Relaxed structures from a DFT study of MoO2 adsorbed on Mo(321) precovered with 16.2 Si per nm²

They can include metastable forms and reference structures, such as a clean host or a free molecule. Learned potentials proposed many of the starting structures, and made any amorphous part.

A slab (Mo67O2Si18), relaxed in rev-vdW-DF2 with the first 30 atoms held:
87
Lattice="9.9571 0 0 -1.9914 11.1768 0 0 0 27.5" pbc="T T F"
Mo 0 0 6
Mo 7.966 1.863 6
Mo 5.974 3.726 6
Mo 3.983 5.588 6
Mo 1.991 7.451 6
Mo 0 9.314 6
Mo 2.987 0.532 6.841
Mo 0.996 2.395 6.841
Mo 8.961 4.258 6.841
Mo 6.97 6.121 6.841
Mo 4.978 7.983 6.841
Mo 2.987 9.846 6.841
Mo 5.974 1.065 7.683
Mo 3.983 2.927 7.683
Mo 1.991 4.79 7.683
Mo 0 6.653 7.683
Mo 7.966 8.516 7.683
Mo 5.974 10.379 7.683
Mo 8.961 1.597 8.525
Mo 6.97 3.46 8.525
Mo 4.978 5.322 8.525
Mo 2.987 7.185 8.525
Mo 0.996 9.048 8.525
Mo -0.996 10.911 8.525
Mo 3.983 0.266 9.366
Mo 1.991 2.129 9.366
Mo 0 3.992 9.366
Mo 7.966 5.854 9.366
Mo 5.974 7.717 9.366
Mo 3.983 9.58 9.366
Mo 6.971 0.797 10.186
Mo 4.971 2.652 10.177
Mo 2.984 4.528 10.193
Mo 1.002 6.388 10.221
Mo -0.987 8.239 10.192
Mo 6.974 10.12 10.196
Mo 7.989 3.18 11.049
Mo 6.018 5.038 11.04
Mo 4 6.912 11.041
Mo 2.028 8.771 11.049
Mo 0.047 1.331 11.057
Mo 0.032 10.649 11.057
Mo 2.999 1.857 11.93
Mo 1.001 3.714 11.902
Mo -0.978 5.554 11.912
Mo 6.998 7.421 11.87
Mo 5 9.288 11.879
Mo 3.018 11.164 11.891
Mo 7.998 0.525 12.684
Mo 5.971 2.388 12.672
Mo 4.004 4.236 12.66
Mo 0.029 7.956 12.712
Mo 7.935 9.815 12.66
Mo 2.005 6.116 12.763
Mo 5.004 6.614 13.457
Mo 1.041 10.358 13.488
Mo 8.994 2.933 13.552
Mo 6.99 4.741 13.612
Mo 3.057 8.494 13.617
Mo 1.003 1.044 13.759
Mo 2.1 3.583 14.336
Mo 4.086 10.965 14.323
Mo 7.98 7.183 14.365
Mo 3.974 1.56 14.501
Mo 6.037 8.956 14.485
Mo -0.005 5.335 14.559
Si -0.972 9.623 14.869
Si 8.864 0.203 15.004
Si 4.905 3.963 14.997
Si 0.992 7.768 15.046
Si 6.75 2.09 15.064
Si 3.737 7.037 15.694
Si 6.006 6.158 15.791
Si 2.154 10.295 15.764
Si 0.322 2.67 15.852
Si 8.177 3.614 16.088
Si 2.154 1.156 16.181
Si 2.109 5.347 16.166
Si 4.181 9.246 16.379
Si 8.31 5.927 16.618
Si 7.756 8.496 16.659
Si 3.416 3.244 16.753
Mo 0.199 9.245 17.03
Si 6.195 10.309 17.025
O -0.018 11.171 17.371
Si 0.474 6.107 17.736
O 0.78 7.716 18.069

A slab (Mo67O2Si18), relaxed in rev-vdW-DF2 with the first 30 atoms held:
87
Lattice="9.9571 0 0 -1.9914 11.1768 0 0 0 27.5" pbc="T T F"
Mo 0 0 6
Mo 7.966 1.863 6
Mo 5.974 3.726 6
Mo 3.983 5.588 6
Mo 1.991 7.451 6
Mo 0 9.314 6
Mo 2.987 0.532 6.841
Mo 0.996 2.395 6.841
Mo 8.961 4.258 6.841
Mo 6.97 6.121 6.841
Mo 4.978 7.983 6.841
Mo 2.987 9.846 6.841
Mo 5.974 1.065 7.683
Mo 3.983 2.927 7.683
Mo 1.991 4.79 7.683
Mo 0 6.653 7.683
Mo 7.966 8.516 7.683
Mo 5.974 10.379 7.683
Mo 8.961 1.597 8.525
Mo 6.97 3.46 8.525
Mo 4.978 5.322 8.525
Mo 2.987 7.185 8.525
Mo 0.996 9.048 8.525
Mo -0.996 10.911 8.525
Mo 3.983 0.266 9.366
Mo 1.991 2.129 9.366
Mo 0 3.992 9.366
Mo 7.966 5.854 9.366
Mo 5.974 7.717 9.366
Mo 3.983 9.58 9.366
Mo 6.964 0.792 10.178
Mo 4.973 2.655 10.173
Mo 2.989 4.528 10.196
Mo 1.019 6.377 10.214
Mo -0.989 8.24 10.175
Mo 6.963 10.106 10.172
Mo 7.983 3.191 11.047
Mo 2.044 8.776 11.043
Mo 0.04 10.641 11.049
Mo 0.037 1.333 11.056
Mo 6.02 5.049 11.062
Mo 4.035 6.91 11.075
Mo 2.991 1.832 11.918
Mo 0.999 3.701 11.875
Mo -0.974 5.552 11.91
Mo 7.023 7.407 11.913
Mo 5.007 9.28 11.9
Mo 2.989 11.144 11.934
Mo 7.953 0.518 12.63
Mo 5.958 2.388 12.621
Mo 0.039 7.955 12.607
Mo 7.959 9.839 12.6
Mo 3.995 4.249 12.656
Mo 2.04 6.11 12.767
Mo 1.022 1.068 13.641
Mo 8.939 2.867 13.585
Mo 5.095 6.604 13.627
Mo 3.07 8.479 13.621
Mo 1.026 10.309 13.6
Mo 7.031 4.76 13.686
Mo 2.061 3.545 14.352
Mo 0.057 5.276 14.398
Mo 8.137 7.335 14.443
Mo 6.05 9.043 14.373
Mo 3.994 1.647 14.501
Mo 4.008 10.931 14.461
Si 0.958 7.72 14.887
Si -1.216 9.896 14.897
Si 8.772 0.372 14.966
Si 6.616 2.183 14.997
Si 4.848 4.108 15.006
Si 3.637 6.908 15.692
Si 0.158 2.681 15.837
Si 1.807 10.848 16.047
Si 2.121 1.534 16.234
Si 7.996 5.361 16.191
Si 6.13 6.884 16.171
Si 1.966 5.308 16.262
Si 3.724 9.147 16.275
Si 7.948 3.052 16.716
Mo 0.043 9.067 16.694
Si 7.441 8.805 16.763
Si 5.658 10.486 16.791
Si 3.46 3.44 16.85
Si -0.024 6.529 16.907
O 2.419 0.091 17.127
O 2.253 9.592 17.14

A slab (Mo67O2Si18), relaxed in rev-vdW-DF2 with the first 30 atoms held:
87
Lattice="9.9571 0 0 -1.9914 11.1768 0 0 0 27.5" pbc="T T F"
Mo 0 0 6
Mo 7.966 1.863 6
Mo 5.974 3.726 6
Mo 3.983 5.588 6
Mo 1.991 7.451 6
Mo 0 9.314 6
Mo 2.987 0.532 6.841
Mo 0.996 2.395 6.841
Mo 8.961 4.258 6.841
Mo 6.97 6.121 6.841
Mo 4.978 7.983 6.841
Mo 2.987 9.846 6.841
Mo 5.974 1.065 7.683
Mo 3.983 2.927 7.683
Mo 1.991 4.79 7.683
Mo 0 6.653 7.683
Mo 7.966 8.516 7.683
Mo 5.974 10.379 7.683
Mo 8.961 1.597 8.525
Mo 6.97 3.46 8.525
Mo 4.978 5.322 8.525
Mo 2.987 7.185 8.525
Mo 0.996 9.048 8.525
Mo -0.996 10.911 8.525
Mo 3.983 0.266 9.366
Mo 1.991 2.129 9.366
Mo 0 3.992 9.366
Mo 7.966 5.854 9.366
Mo 5.974 7.717 9.366
Mo 3.983 9.58 9.366
Mo 6.971 0.795 10.189
Mo 4.972 2.652 10.178
Mo 2.984 4.528 10.194
Mo 0.999 6.39 10.225
Mo -0.986 8.241 10.197
Mo 6.973 10.121 10.199
Mo 7.991 3.18 11.045
Mo 6.019 5.037 11.035
Mo 3.995 6.915 11.038
Mo 0.048 1.329 11.056
Mo 2.027 8.776 11.053
Mo 0.032 10.65 11.059
Mo 2.999 1.861 11.932
Mo 1.007 3.706 11.895
Mo -0.979 5.561 11.921
Mo 6.995 7.423 11.851
Mo 5.001 9.29 11.879
Mo 3.024 11.167 11.89
Mo 8.004 0.524 12.688
Mo 5.973 2.386 12.679
Mo 4.004 4.239 12.655
Mo 0.033 7.963 12.74
Mo 7.937 9.81 12.675
Mo 2.005 6.114 12.76
Mo 5.003 6.612 13.441
Mo 8.996 2.925 13.544
Mo 1.051 10.377 13.49
Mo 6.986 4.73 13.601
Mo 3.042 8.491 13.626
Mo 1.006 1.042 13.77
Mo 2.101 3.607 14.346
Mo 4.089 10.961 14.326
Mo 7.965 7.165 14.366
Mo 3.973 1.576 14.506
Mo -0.007 5.318 14.498
Mo 6.027 8.947 14.464
Si -0.907 9.568 14.866
Si 8.873 0.18 15.008
Si 4.905 3.972 14.99
Si 6.772 2.079 15.067
Si 1.004 7.735 15.078
Si 3.736 7.026 15.675
Si 0.319 2.685 15.848
Si 5.996 6.149 15.77
Si 2.173 10.291 15.767
Si 8.182 3.645 16.059
Si 2.127 1.153 16.169
Si 2.183 5.296 16.255
Si 4.209 9.228 16.377
Si 8.304 5.951 16.638
Si 7.874 8.497 16.659
Si 3.443 3.205 16.773
Si 6.246 10.251 17.021
Mo 0.301 9.291 17.098
Si 0.516 6.537 17.327
O 1.9 0.026 17.372
O 0.852 7.87 18.295

A slab (Mo67O2Si18), relaxed in rev-vdW-DF2 with the first 30 atoms held:
87
Lattice="9.9571 0 0 -1.9914 11.1768 0 0 0 27.5" pbc="T T F"
Mo 0 0 6
Mo 7.966 1.863 6
Mo 5.974 3.726 6
Mo 3.983 5.588 6
Mo 1.991 7.451 6
Mo 0 9.314 6
Mo 2.987 0.532 6.841
Mo 0.996 2.395 6.841
Mo 8.961 4.258 6.841
Mo 6.97 6.121 6.841
Mo 4.978 7.983 6.841
Mo 2.987 9.846 6.841
Mo 5.974 1.065 7.683
Mo 3.983 2.927 7.683
Mo 1.991 4.79 7.683
Mo 0 6.653 7.683
Mo 7.966 8.516 7.683
Mo 5.974 10.379 7.683
Mo 8.961 1.597 8.525
Mo 6.97 3.46 8.525
Mo 4.978 5.322 8.525
Mo 2.987 7.185 8.525
Mo 0.996 9.048 8.525
Mo -0.996 10.911 8.525
Mo 3.983 0.266 9.366
Mo 1.991 2.129 9.366
Mo 0 3.992 9.366
Mo 7.966 5.854 9.366
Mo 5.974 7.717 9.366
Mo 3.983 9.58 9.366
Mo 6.974 0.799 10.184
Mo 4.97 2.656 10.175
Mo 2.979 4.518 10.185
Mo 1.004 6.387 10.243
Mo -0.987 8.239 10.211
Mo 6.975 10.112 10.183
Mo 0.054 1.317 11.043
Mo 7.999 3.186 11.029
Mo 6.023 5.044 11.044
Mo 4.008 6.921 11.044
Mo 0.039 10.628 11.043
Mo 2.019 8.78 11.071
Mo 3.007 1.819 11.931
Mo 1.019 3.709 11.92
Mo -0.986 5.554 11.916
Mo 7.006 7.438 11.88
Mo 5.01 9.301 11.869
Mo 3.012 11.164 11.899
Mo 7.983 0.509 12.645
Mo 5.965 2.383 12.644
Mo 3.941 4.247 12.625
Mo 0.015 7.982 12.733
Mo 7.966 9.813 12.713
Mo 2.017 6.101 12.776
Mo 5.014 6.632 13.448
Mo 8.96 2.889 13.502
Mo 1.024 0.996 13.58
Mo 7.017 4.745 13.623
Mo 3.093 8.486 13.614
Mo 1.092 10.364 13.635
Mo 4.07 11.032 14.336
Mo 7.961 7.164 14.421
Mo 6.014 9.056 14.424
Mo 3.99 1.628 14.546
Mo 1.953 3.381 14.474
Mo 0.066 5.326 14.495
Si 4.824 4.103 14.814
Si 8.855 0.362 15.004
Si 6.895 2.238 15.013
Si 1.084 7.707 14.99
Si -0.859 9.631 14.981
Si 3.709 7.024 15.682
Si 6.019 6.22 15.775
Si -0.55 3.31 15.939
Si 2.077 10.613 15.972
Si 0.894 1.515 16.104
Si 2.166 5.234 16.23
Si 4.046 9.287 16.319
Si 8.414 5.755 16.601
Si 7.742 8.624 16.558
Mo 6.168 3.853 16.713
Si 3.721 3.347 16.858
Si 6.108 10.323 16.962
Si 2.975 1.154 17.131
O 8.394 4.05 17.125
Si 0.557 6.716 17.099
O 6.79 5.866 17.328

A slab (Mo67O2Si18), relaxed in rev-vdW-DF2 with the first 30 atoms held:
87
Lattice="9.9571 0 0 -1.9914 11.1768 0 0 0 27.5" pbc="T T F"
Mo 0 0 6
Mo 7.966 1.863 6
Mo 5.974 3.726 6
Mo 3.983 5.588 6
Mo 1.991 7.451 6
Mo 0 9.314 6
Mo 2.987 0.532 6.841
Mo 0.996 2.395 6.841
Mo 8.961 4.258 6.841
Mo 6.97 6.121 6.841
Mo 4.978 7.983 6.841
Mo 2.987 9.846 6.841
Mo 5.974 1.065 7.683
Mo 3.983 2.927 7.683
Mo 1.991 4.79 7.683
Mo 0 6.653 7.683
Mo 7.966 8.516 7.683
Mo 5.974 10.379 7.683
Mo 8.961 1.597 8.525
Mo 6.97 3.46 8.525
Mo 4.978 5.322 8.525
Mo 2.987 7.185 8.525
Mo 0.996 9.048 8.525
Mo -0.996 10.911 8.525
Mo 3.983 0.266 9.366
Mo 1.991 2.129 9.366
Mo 0 3.992 9.366
Mo 7.966 5.854 9.366
Mo 5.974 7.717 9.366
Mo 3.983 9.58 9.366
Mo 6.959 0.799 10.182
Mo 4.985 2.657 10.209
Mo 2.99 4.524 10.203
Mo 1.016 6.39 10.222
Mo -0.99 8.248 10.191
Mo 6.971 10.107 10.179
Mo 0.038 1.322 11.025
Mo 7.989 3.19 11.039
Mo 6.014 5.05 11.053
Mo 4.023 6.903 11.067
Mo 2.03 8.779 11.052
Mo 0.025 10.638 11.053
Mo 2.998 1.827 11.907
Mo 1.02 3.703 11.874
Mo -0.966 5.559 11.886
Mo 7.011 7.425 11.889
Mo 5.009 9.281 11.874
Mo 2.997 11.174 11.895
Mo 7.95 0.52 12.621
Mo 5.984 2.381 12.743
Mo 4 4.231 12.679
Mo 0.024 7.967 12.682
Mo 7.957 9.838 12.699
Mo 2.03 6.107 12.765
Mo 8.98 2.871 13.496
Mo 7.047 4.759 13.622
Mo 5.051 6.587 13.596
Mo 3.072 8.492 13.595
Mo 1.053 10.318 13.597
Mo 1.026 1.038 13.658
Mo 4.05 10.924 14.346
Mo 2.038 3.527 14.351
Mo 0.071 5.293 14.431
Mo 8.038 7.255 14.361
Mo 6.011 9.011 14.395
Mo 3.994 1.59 14.481
Si 8.846 0.333 14.902
Si 5.004 3.983 14.974
Si 1.014 7.708 14.962
Si -0.972 9.746 15.032
Si 3.562 6.944 15.637
Si 7.575 3.226 15.666
Si 0.037 2.933 15.874
Si 1.887 10.533 15.989
Si 1.855 1.366 16.064
Si 6.108 6.808 16.078
Si 6.062 1.495 16.158
Si 1.967 5.3 16.305
Si 8.082 5.442 16.291
Si 3.913 9.208 16.282
Si 3.397 3.396 16.665
Si 7.623 8.711 16.691
Si 5.899 10.496 16.8
Si 0.087 6.692 16.951
O 5.545 1.385 17.742
Mo 3.623 1.129 17.804
O 2.759 0.738 19.209

A slab (Mo66Si18), relaxed in rev-vdW-DF2 with the first 30 atoms held:
84
Lattice="9.9571 0 0 -1.9914 11.1768 0 0 0 27.5" pbc="T T F"
Mo 0 0 6
Mo 7.966 1.863 6
Mo 5.974 3.726 6
Mo 3.983 5.588 6
Mo 1.991 7.451 6
Mo 0 9.314 6
Mo 2.987 0.532 6.841
Mo 0.996 2.395 6.841
Mo 8.961 4.258 6.841
Mo 6.97 6.121 6.841
Mo 4.978 7.983 6.841
Mo 2.987 9.846 6.841
Mo 5.974 1.065 7.683
Mo 3.983 2.927 7.683
Mo 1.991 4.79 7.683
Mo 0 6.653 7.683
Mo 7.966 8.516 7.683
Mo 5.974 10.379 7.683
Mo 8.961 1.597 8.525
Mo 6.97 3.46 8.525
Mo 4.978 5.322 8.525
Mo 2.987 7.185 8.525
Mo 0.996 9.048 8.525
Mo -0.996 10.911 8.525
Mo 3.983 0.266 9.366
Mo 1.991 2.129 9.366
Mo 0 3.992 9.366
Mo 7.966 5.854 9.366
Mo 5.974 7.717 9.366
Mo 3.983 9.58 9.366
Mo 6.975 0.794 10.177
Mo 4.977 2.664 10.168
Mo 2.984 4.528 10.197
Mo 1.011 6.386 10.232
Mo -0.992 8.244 10.198
Mo 6.97 10.111 10.191
Mo 8.003 3.187 11.043
Mo 2.03 8.768 11.049
Mo 0.026 10.632 11.041
Mo 0.044 1.327 11.068
Mo 6.024 5.049 11.056
Mo 4.023 6.911 11.067
Mo 3.004 1.829 11.903
Mo 1.016 3.699 11.886
Mo -0.967 5.554 11.91
Mo 7.009 7.42 11.906
Mo 4.998 9.281 11.883
Mo 3.01 11.159 11.875
Mo 5.963 2.394 12.614
Mo 3.994 4.249 12.642
Mo 7.963 0.527 12.651
Mo 0.024 7.967 12.695
Mo 7.949 9.839 12.699
Mo 2.017 6.087 12.783
Mo 1.053 10.357 13.525
Mo 8.96 2.876 13.583
Mo 7.023 4.75 13.629
Mo 5.036 6.593 13.593
Mo 3.025 8.49 13.617
Mo 1.053 1.025 13.66
Mo 8.028 7.288 14.341
Mo 4.049 1.618 14.438
Mo 2.087 3.465 14.384
Mo 0.059 5.241 14.431
Mo 5.952 9.008 14.387
Mo 4.019 10.97 14.372
Si 8.938 0.229 14.92
Si 6.718 2.165 14.978
Si 4.919 4.092 14.961
Si 0.991 7.646 14.972
Si -0.897 9.709 15.025
Si 3.575 6.969 15.664
Si 0.279 2.533 15.819
Si 1.844 10.611 15.928
Si 6.12 6.838 16.122
Si 8.093 5.478 16.195
Si 2.016 5.251 16.269
Si 3.822 9.256 16.307
Si 2.35 1.422 16.412
Si 8.11 3.147 16.557
Si 7.519 8.806 16.669
Si 3.568 3.428 16.806
Si 5.799 10.554 16.79
Si 0.147 6.585 16.967
